Relaxed structures: C2/c Nb2O5(100) on C2/m Ca3V2O8(100)

3 cells of Nb2O5(100) on 2 of Ca3V2O8(100), with [001] along [010]; the film is strained by −1.1% and −3.6% in the plane and +1.9% along its normal. The learned potential PET-MAD placed the film on the substrate, for up to three pairs of terminations. DFT then relaxed up to 6 Å on each side of the interface, with the rest of the substrate held and the rest of the film rigid, and the same atoms of each slab alone.

The interface (30 Ca, 36 Nb, 170 O and 20 V atoms), relaxed in r2SCAN+rVV10:
256
Lattice="5.4834 0 0 0 14.0708 0 0 0 53.76" pbc="T T F"
O 2.097 4.153 6.716
O 2.097 11.188 6.716
Ca 0.077 4.885 7.439
Ca 0.077 11.92 7.439
O 2.01 1.525 7.464
O 2.01 8.56 7.464
V 2.572 3.038 7.888
V 2.572 10.073 7.888
O 4.307 3.152 8.265
O 4.307 10.187 8.265
O 4.167 6.466 8.506
O 4.167 13.502 8.506
O 1.269 6.131 8.93
O 1.269 13.166 8.93
Ca 0.233 1.307 8.969
Ca 0.233 8.342 8.969
O 1.573 3.381 9.285
O 1.573 10.416 9.285
V 2.831 6.451 9.58
V 2.831 13.487 9.58
O 2.695 0.863 10.452
O 2.695 7.898 10.452
Ca 0.07 4.714 10.618
Ca 0.07 11.75 10.618
O 3.135 5.219 10.736
O 3.135 12.254 10.736
O 5.306 2.42 11.044
O 5.306 9.456 11.044
Ca 2.814 2.927 11.383
Ca 2.814 9.962 11.383
O 0.067 6.73 11.554
O 0.067 13.765 11.554
V 0 1.21 12.255
V 0 8.246 12.255
O 1.403 4.289 12.925
O 4.081 4.289 12.925
O 1.403 11.324 12.925
O 4.081 11.324 12.925
Ca 2.742 6.346 13.076
Ca 2.742 13.381 13.076
O 1.403 1.368 13.227
O 4.081 1.368 13.227
O 1.403 8.403 13.227
O 4.081 8.403 13.227
V 0 4.446 13.897
V 0 11.482 13.897
O 0 5.962 14.641
O 0 12.998 14.641
Ca 2.742 2.64 14.738
Ca 2.742 9.676 14.738
O 0 3.215 15.092
O 0 10.251 15.092
O 2.742 0.326 15.32
O 2.742 7.361 15.32
Ca 0 0.901 15.673
Ca 0 7.936 15.673
O 2.742 4.614 15.771
O 2.742 11.65 15.771
V 2.742 6.13 16.515
V 2.742 13.166 16.515
O 1.339 2.173 17.185
O 4.144 2.173 17.185
O 1.339 9.209 17.185
O 4.144 9.209 17.185
Ca 0 4.231 17.336
Ca 0 11.266 17.336
O 1.339 6.288 17.487
O 4.144 6.288 17.487
O 1.339 13.324 17.487
O 4.144 13.324 17.487
V 2.742 2.331 18.157
V 2.742 9.366 18.157
O 2.742 3.847 18.901
O 2.742 10.882 18.901
Ca 0 0.525 18.998
Ca 0 7.56 18.998
O 2.742 1.1 19.352
O 2.742 8.135 19.352
O 0 5.246 19.58
O 0 12.281 19.58
Ca 2.742 5.821 19.933
Ca 2.742 12.856 19.933
O 0 2.499 20.031
O 0 9.535 20.031
V 0 4.015 20.775
V 0 11.05 20.775
O 1.403 0.058 21.445
O 4.081 0.058 21.445
O 1.403 7.093 21.445
O 4.081 7.093 21.445
Ca 2.742 2.115 21.596
Ca 2.742 9.151 21.596
O 1.403 4.173 21.747
O 4.081 4.173 21.747
O 1.403 11.208 21.747
O 4.081 11.208 21.747
V 0.016 0.284 22.404
V 5.47 7.232 22.426
O 0.051 1.844 22.998
O 5.385 8.741 23.146
Ca 2.675 12.669 23.102
Ca 2.659 5.517 23.195
O 0.241 13.161 23.643
O 0.041 6.017 23.662
O 2.891 0.722 23.833
O 2.375 10.031 23.882
O 2.929 3.388 23.96
Ca 5.448 10.787 24.11
Ca 5.348 3.675 24.363
O 2.946 7.355 24.494
V 2.777 1.995 24.94
V 2.588 8.892 25.144
O 3.71 12.234 25.177
O 1.196 2.172 25.612
Ca 5.406 0.035 25.787
Ca 5.13 7.054 25.78
O 4.167 2.051 25.93
O 4.033 9.299 25.977
O 0.985 11.835 26.049
O 4.079 4.913 26.062
O 1.363 5.25 26.098
O 1.181 8.84 26.121
V 2.567 12.46 26.432
O 2.305 0.003 26.548
V 2.732 5.114 27.06
Ca 5.269 10.493 27.414
Ca 0.389 2.671 27.603
O 3.209 6.643 27.881
O 3.337 11.847 27.863
O 2.545 3.674 28.029
O 5.236 0.486 28.162
O 1.042 5.799 29.109
O 1.917 1.503 29.315
O 1.273 10.485 29.25
O 4.186 10.089 29.475
O 4.914 2.897 29.701
Nb 0.413 0.22 29.837
O 1.668 12.971 29.823
Nb 3.017 6.846 29.855
Nb 3.12 11.664 29.921
Nb 2.985 2.842 30.02
O 3.696 4.956 29.964
O 4.623 7.695 30.086
O 1.77 8.178 30.218
O 4.43 12.915 30.192
Nb 0.131 4.841 30.319
Nb 0.301 9.389 30.362
O 1.606 3.803 30.804
O 0.183 0.861 31.712
O 3.071 1.935 31.758
O 2.802 6.436 31.824
O 2.834 11.158 31.751
O 0.182 10.352 31.931
O 0.12 5.727 31.97
O 1.01 8.118 33.123
O 3.755 8.658 33.123
O 3.766 13.348 33.145
O 0.999 3.381 33.222
O 3.737 4.026 33.184
O 1.017 12.787 33.16
Nb 5.272 0.263 33.46
Nb 2.533 2.434 33.52
Nb 2.503 7.11 33.502
Nb 2.509 11.831 33.528
Nb 5.244 4.913 33.659
Nb 5.228 9.57 33.663
O 1.596 0.977 34.384
O 4.341 1.704 34.403
O 1.594 10.382 34.434
O 4.309 11.075 34.428
O 1.581 5.689 34.456
O 4.313 6.416 34.454
O 2.606 3.333 35.51
O 5.351 4.044 35.512
O 2.606 8.023 35.51
O 5.351 8.734 35.512
O 2.606 12.714 35.51
O 5.351 13.425 35.512
Nb 1.692 0.098 36.383
Nb 4.443 2.567 36.375
Nb 1.692 4.788 36.383
Nb 4.443 7.258 36.375
Nb 1.692 9.478 36.383
Nb 4.443 11.948 36.375
O 3.185 1.056 36.762
O 0.452 1.638 36.771
O 3.185 5.746 36.762
O 0.452 6.329 36.771
O 3.185 10.437 36.762
O 0.452 11.019 36.771
O 4.026 3.254 38.113
O 1.27 4.119 38.117
O 4.026 7.944 38.113
O 1.27 8.809 38.117
O 4.026 12.634 38.113
O 1.27 13.499 38.117
O 4.831 1.048 39.455
O 2.095 1.634 39.467
O 4.831 5.738 39.455
O 2.095 6.324 39.467
O 4.831 10.428 39.455
O 2.095 11.015 39.467
Nb 0.838 0.119 39.85
Nb 3.589 2.587 39.845
Nb 0.838 4.809 39.85
Nb 3.589 7.277 39.845
Nb 0.838 9.499 39.85
Nb 3.589 11.967 39.845
O 5.416 3.334 40.716
O 2.679 4.046 40.716
O 5.416 8.024 40.716
O 2.679 8.736 40.716
O 5.416 12.715 40.716
O 2.679 13.426 40.716
O 0.966 0.988 41.791
O 3.711 1.699 41.792
O 0.966 5.678 41.791
O 3.711 6.389 41.792
O 0.966 10.368 41.791
O 3.711 11.079 41.792
Nb 2.802 0.23 42.649
Nb 2.802 4.92 42.649
Nb 2.802 9.61 42.649
Nb 0.057 2.458 42.657
Nb 0.057 7.148 42.657
Nb 0.057 11.838 42.657
O 1.544 3.402 43.056
O 4.287 3.976 43.061
O 1.544 8.092 43.056
O 4.287 8.667 43.061
O 1.544 12.783 43.056
O 4.287 13.357 43.061
O 2.385 0.928 44.385
O 5.131 1.758 44.393
O 2.385 5.618 44.385
O 5.131 6.448 44.393
O 2.385 10.309 44.385
O 5.131 11.138 44.393
O 3.395 3.495 46.11
O 0.643 3.907 46.111
O 3.395 8.185 46.11
O 0.643 8.597 46.111
O 3.395 12.876 46.11
O 0.643 13.287 46.111
Nb 2.267 0.31 46.16
Nb 5.018 2.354 46.176
Nb 2.267 5 46.16
Nb 5.018 7.044 46.176
Nb 2.267 9.691 46.16
Nb 5.018 11.734 46.176
O 3.752 1.171 47.047
O 1.021 1.542 47.049
O 3.752 5.861 47.047
O 1.021 6.233 47.049
O 3.752 10.552 47.047
O 1.021 10.923 47.049

The strained slab of C2/c Nb2O5(100) alone (36 Nb and 90 O atoms), relaxed in r2SCAN+rVV10:
126
Lattice="5.4834 0 0 0 14.0708 0 0 0 32" pbc="T T F"
O 1.597 1.303 6.949
O 4.304 6.177 6.983
O 4.388 10.479 7.23
O 1.547 5.904 7.331
O 1.646 10.99 7.292
O 4.358 1.391 7.367
O 1.855 8.488 7.664
O 4.733 12.915 7.746
Nb 0.359 0.291 8.024
Nb 2.884 2.328 8.016
O 3.868 3.91 7.96
Nb 0.108 4.946 8.05
Nb 3.007 7.032 7.987
Nb 0.264 9.595 8.09
Nb 3.057 11.794 8.085
O 1.14 3.441 8.225
O 2.026 13.336 8.431
O 4.607 8.194 8.499
O 0.161 0.871 9.827
O 2.897 1.782 9.823
O 0.089 5.583 9.819
O 2.852 6.456 9.81
O 0.295 10.306 9.859
O 3.033 11.109 9.855
O 1.013 3.381 11.184
O 3.754 3.968 11.194
O 1.016 8.068 11.184
O 3.764 8.659 11.189
O 1.026 12.753 11.185
O 3.759 13.346 11.185
Nb 5.263 0.212 11.568
Nb 2.517 2.441 11.575
Nb 5.262 4.903 11.58
Nb 2.523 7.125 11.555
Nb 5.269 9.6 11.563
Nb 2.524 11.808 11.567
O 1.602 0.972 12.435
O 4.346 1.686 12.434
O 1.599 5.66 12.433
O 4.343 6.376 12.433
O 1.608 10.351 12.444
O 4.353 11.066 12.441
O 2.622 3.317 13.514
O 5.367 4.029 13.516
O 2.622 8.008 13.514
O 5.367 8.719 13.516
O 2.622 12.698 13.514
O 5.367 13.409 13.516
Nb 1.707 0.082 14.387
Nb 4.458 2.552 14.379
Nb 1.707 4.772 14.387
Nb 4.458 7.242 14.379
Nb 1.707 9.463 14.387
Nb 4.458 11.932 14.379
O 3.2 1.041 14.766
O 0.468 1.623 14.775
O 3.2 5.731 14.766
O 0.468 6.313 14.775
O 3.2 10.421 14.766
O 0.468 11.004 14.775
O 4.042 3.238 16.117
O 1.286 4.103 16.121
O 4.042 7.929 16.117
O 1.286 8.793 16.121
O 4.042 12.619 16.117
O 1.286 13.484 16.121
O 4.847 1.032 17.459
O 2.11 1.618 17.471
O 4.847 5.722 17.459
O 2.11 6.309 17.471
O 4.847 10.412 17.459
O 2.11 10.999 17.471
Nb 3.605 2.571 17.849
Nb 3.605 7.261 17.849
Nb 3.605 11.952 17.849
Nb 0.853 0.103 17.854
Nb 0.853 4.794 17.854
Nb 0.853 9.484 17.854
O 5.431 3.319 18.72
O 2.695 4.03 18.72
O 5.431 8.009 18.72
O 2.695 8.721 18.72
O 5.431 12.699 18.72
O 2.695 13.411 18.72
O 0.982 0.972 19.794
O 3.727 1.683 19.796
O 0.982 5.663 19.794
O 3.727 6.374 19.796
O 0.982 10.353 19.794
O 3.727 11.064 19.796
Nb 2.818 0.214 20.653
Nb 0.073 2.442 20.661
Nb 2.818 4.904 20.653
Nb 0.073 7.133 20.661
Nb 2.818 9.595 20.653
Nb 0.073 11.823 20.661
O 1.56 3.387 21.06
O 4.302 3.961 21.065
O 1.56 8.077 21.06
O 4.302 8.651 21.065
O 1.56 12.767 21.06
O 4.302 13.341 21.065
O 2.4 0.912 22.389
O 5.146 1.742 22.397
O 2.4 5.603 22.389
O 5.146 6.432 22.397
O 2.4 10.293 22.389
O 5.146 11.123 22.397
O 3.41 3.48 24.114
O 0.658 3.891 24.115
O 3.41 8.17 24.114
O 0.658 8.581 24.115
O 3.41 12.86 24.114
O 0.658 13.272 24.115
Nb 2.283 0.294 24.164
Nb 5.033 2.338 24.18
Nb 2.283 4.985 24.164
Nb 5.033 7.029 24.18
Nb 2.283 9.675 24.164
Nb 5.033 11.719 24.18
O 3.768 1.155 25.05
O 1.037 1.527 25.053
O 3.768 5.846 25.05
O 1.037 6.217 25.053
O 3.768 10.536 25.05
O 1.037 10.908 25.053
